Relaxed structures: P63/mmc Ti2GaC(10-10) on Fm-3m Cu(110)

2 cells of Ti2GaC(10-10) on 9 of Cu(110), with [1-210] along [1-11]; the film is strained by +0.9% and −1.5% in the plane and +0.2% along its normal. The learned potential PET-MAD placed the film on the substrate, for up to three pairs of terminations. DFT then relaxed up to 6 Å on each side of the interface, with the rest of the substrate held and the rest of the film rigid, and the same atoms of each slab alone.

The interface (20 C, 90 Cu, 20 Ga and 40 Ti atoms), relaxed in r2SCAN+rVV10:
170
Lattice="-5.0479 3.5694 0 -7.5718 -10.7081 0 0 0 40.32" pbc="T T F"
Cu -8.83 -8.925 7.372
Cu -11.354 -5.356 7.372
Cu -8.83 -5.356 7.372
Cu -6.306 -5.356 7.372
Cu -8.83 -1.787 7.372
Cu -6.306 -1.787 7.372
Cu -3.782 -1.787 7.372
Cu -6.306 1.783 7.372
Cu -3.782 1.783 7.372
Cu -10.092 -7.141 8.507
Cu -7.568 -7.141 8.507
Cu -10.092 -3.571 8.507
Cu -7.568 -3.571 8.507
Cu -5.044 -3.571 8.507
Cu -7.568 -0.002 8.507
Cu -5.044 -0.002 8.507
Cu -2.52 -0.002 8.507
Cu -5.044 3.568 8.507
Cu -8.829 -8.923 9.804
Cu -11.353 -5.354 9.804
Cu -8.829 -5.354 9.804
Cu -6.305 -5.354 9.804
Cu -8.829 -1.785 9.804
Cu -6.305 -1.785 9.804
Cu -3.781 -1.784 9.804
Cu -6.305 1.785 9.804
Cu -3.781 1.785 9.804
Cu -10.094 -7.139 11.039
Cu -7.57 -7.139 11.039
Cu -10.094 -3.57 11.039
Cu -7.57 -3.57 11.039
Cu -5.046 -3.57 11.039
Cu -7.57 0 11.039
Cu -5.046 0 11.039
Cu -2.523 0 11.039
Cu -5.046 3.569 11.039
Cu -8.834 -8.924 12.277
Cu -6.31 -8.923 12.277
Cu -8.834 -5.354 12.277
Cu -6.31 -5.354 12.277
Cu -3.786 -5.354 12.277
Cu -6.31 -1.785 12.277
Cu -3.786 -1.785 12.277
Cu -1.262 -1.785 12.277
Cu -3.786 1.785 12.277
Cu -10.097 -7.172 13.506
Cu -7.57 -7.146 13.514
Cu -5.059 -7.113 13.51
Cu -7.573 -3.533 13.504
Cu -2.525 -3.553 13.56
Cu -5.048 -3.531 13.566
Cu -5.041 -0.009 13.563
Cu -2.511 -0.027 13.572
Cu -5.04 3.53 13.557
Cu -8.845 -5.335 14.692
Cu -8.818 -8.974 14.807
Cu -11.364 -5.366 14.757
Cu -6.312 -5.304 14.771
Cu -3.804 -5.301 14.795
Cu -6.306 -1.743 14.822
Cu -6.312 1.745 14.848
Cu -3.777 1.709 14.831
Cu -3.765 -1.769 14.86
Cu -10.12 -7.172 15.915
Cu -7.572 -3.522 15.931
Cu -7.594 -7.099 15.951
Cu -5.077 -7.105 15.954
Cu -5.025 -3.496 16.127
Cu -7.578 -0.015 16.139
Cu -5.045 -0.035 16.147
Cu -5.056 3.486 16.062
Cu -2.501 -0.025 16.186
Cu -8.903 -5.33 17.087
Cu -6.485 -8.916 17.21
Cu -6.244 -5.274 17.286
Cu -8.828 -1.78 17.345
Cu -8.918 -8.882 17.359
Cu -6.332 1.704 17.435
Cu -3.826 1.733 17.439
Cu -6.263 -1.829 17.452
Cu -3.742 -1.755 17.494
Cu -10.234 -7.026 18.274
Cu -7.656 -3.632 18.296
Cu -5.204 -7.229 18.359
Cu -7.631 -6.987 18.364
Cu -0.193 -0.011 18.497
Cu -4.823 -3.588 18.725
Cu -7.47 -0.068 18.666
Cu -5.021 -0.029 18.713
Cu -2.545 0.028 18.824
Ga -8.987 -5.329 19.702
Ti -9.062 -8.121 20.211
Ti -8.933 -2.501 20.207
Ti -11.486 -6.205 20.32
Ti -6.526 -4.424 20.336
Ga -6.459 -7.102 20.45
C -8.499 -10.011 20.832
C -4.482 -4.194 20.849
C -10.945 -8.077 21.045
C -7.064 -2.539 21.044
Ti -5.162 -2.513 21.889
Ti -7.683 -0.731 21.924
Ti -2.766 0.815 21.914
Ti -5.28 2.601 21.885
Ga -7.898 -6.116 22.236
Ga -10.114 -4.511 22.259
Ti -7.729 -8.875 22.718
Ti -5.239 -5.319 22.717
Ti -10.281 -7.138 22.82
Ti -7.729 -3.488 22.822
Ga -2.697 -1.741 22.907
Ga -5.224 0.045 22.855
C -9.649 -8.93 23.66
C -12.191 -7.131 23.657
C -5.822 -3.493 23.66
C -8.366 -1.696 23.664
Ga -6.485 -7.095 24.519
Ti -3.943 -3.496 24.557
Ti -6.455 -1.698 24.569
Ti -1.451 0.01 24.555
Ti -3.988 1.783 24.568
Ga -9.004 -5.314 24.675
Ti -8.984 -7.955 25.437
Ti -11.508 -6.17 25.437
Ti -6.505 -4.454 25.439
Ti -9.03 -2.669 25.439
Ga -3.96 -0.849 25.433
Ga -6.484 0.935 25.433
C -8.376 -9.774 26.323
C -10.9 -7.99 26.323
C -4.589 -4.421 26.324
C -7.112 -2.636 26.324
Ga -7.746 -6.204 27.214
Ga -10.27 -4.42 27.214
Ti -5.199 -2.601 27.21
Ti -7.723 -0.817 27.21
Ti -2.721 0.9 27.208
Ti -5.245 2.685 27.208
Ti -7.722 -8.85 28.073
Ti -10.246 -7.065 28.073
Ti -5.245 -5.344 28.076
Ti -7.769 -3.56 28.076
Ga -2.698 -1.744 28.122
Ga -5.222 0.041 28.122
C -9.626 -8.867 28.969
C -12.15 -7.082 28.969
C -5.861 -3.542 28.971
C -8.385 -1.757 28.971
Ga -6.481 -7.098 29.84
Ga -9.005 -5.314 29.84
Ti -3.942 -3.502 29.843
Ti -6.466 -1.717 29.843
Ti -1.453 0.015 29.841
Ti -3.977 1.8 29.841
Ti -8.968 -7.937 30.715
Ti -11.492 -6.152 30.715
Ti -6.519 -4.473 30.716
Ti -9.043 -2.688 30.716
Ga -3.955 -0.854 30.651
Ga -6.479 0.931 30.651
C -8.335 -9.722 31.68
C -10.859 -7.937 31.68
C -4.626 -4.475 31.679
C -7.15 -2.69 31.679
Ti -5.199 -2.604 32.36
Ti -7.723 -0.82 32.36
Ti -2.718 0.902 32.354
Ti -5.242 2.686 32.354
Ga -2.694 -1.747 33.122
Ga -5.218 0.038 33.122

The strained slab of P63/mmc Ti2GaC(10-10) alone (20 C, 20 Ga and 40 Ti atoms), relaxed in r2SCAN+rVV10:
80
Lattice="-5.0479 3.5694 0 -7.5718 -10.7081 0 0 0 26.88" pbc="T T F"
Ga -6.467 -7.095 6.716
Ga -8.991 -5.31 6.716
Ti -8.992 -7.988 7.362
Ti -11.516 -6.203 7.362
Ti -6.467 -4.417 7.363
Ti -8.991 -2.633 7.363
C -8.408 -9.839 8.066
C -10.932 -8.055 8.066
C -4.527 -4.35 8.067
C -7.051 -2.566 8.067
Ga -7.73 -6.202 9.099
Ga -10.254 -4.418 9.099
Ti -5.167 -2.58 9.051
Ti -7.691 -0.795 9.051
Ti -2.72 0.883 9.05
Ti -5.244 2.667 9.05
Ti -7.711 -8.853 9.886
Ti -10.235 -7.068 9.886
Ti -5.224 -5.337 9.887
Ti -7.748 -3.552 9.887
Ga -2.682 -1.741 9.956
Ga -5.206 0.044 9.956
C -9.627 -8.885 10.787
C -12.151 -7.1 10.787
C -5.832 -3.52 10.787
C -8.356 -1.735 10.788
Ga -6.467 -7.095 11.634
Ga -8.991 -5.31 11.634
Ti -3.925 -3.499 11.672
Ti -6.449 -1.714 11.672
Ti -1.439 0.017 11.671
Ti -3.963 1.802 11.671
Ti -8.969 -7.953 12.555
Ti -11.493 -6.168 12.555
Ti -6.49 -4.452 12.556
Ti -9.014 -2.667 12.556
Ga -3.945 -0.847 12.55
Ga -6.469 0.937 12.55
C -8.36 -9.773 13.44
C -10.884 -7.988 13.44
C -4.573 -4.419 13.441
C -7.097 -2.634 13.441
Ga -7.731 -6.202 14.331
Ga -10.255 -4.418 14.331
Ti -5.183 -2.599 14.327
Ti -7.707 -0.815 14.327
Ti -2.705 0.902 14.325
Ti -5.229 2.686 14.325
Ti -7.706 -8.848 15.19
Ti -10.23 -7.063 15.19
Ti -5.229 -5.342 15.193
Ti -7.753 -3.558 15.193
Ga -2.683 -1.742 15.239
Ga -5.207 0.043 15.239
C -9.611 -8.865 16.086
C -12.135 -7.081 16.086
C -5.846 -3.54 16.088
C -8.37 -1.755 16.088
Ga -6.466 -7.096 16.957
Ga -8.99 -5.312 16.957
Ti -3.927 -3.5 16.961
Ti -6.45 -1.715 16.961
Ti -1.437 0.017 16.959
Ti -3.961 1.801 16.959
Ti -8.953 -7.935 17.832
Ti -11.477 -6.15 17.832
Ti -6.504 -4.471 17.833
Ti -9.028 -2.687 17.833
Ga -3.94 -0.852 17.768
Ga -6.464 0.933 17.768
C -8.32 -9.72 18.797
C -10.844 -7.935 18.797
C -4.611 -4.473 18.797
C -7.135 -2.688 18.797
Ti -5.184 -2.603 19.477
Ti -7.708 -0.818 19.477
Ti -2.703 0.904 19.471
Ti -5.227 2.688 19.471
Ga -2.679 -1.745 20.24
Ga -5.203 0.04 20.24
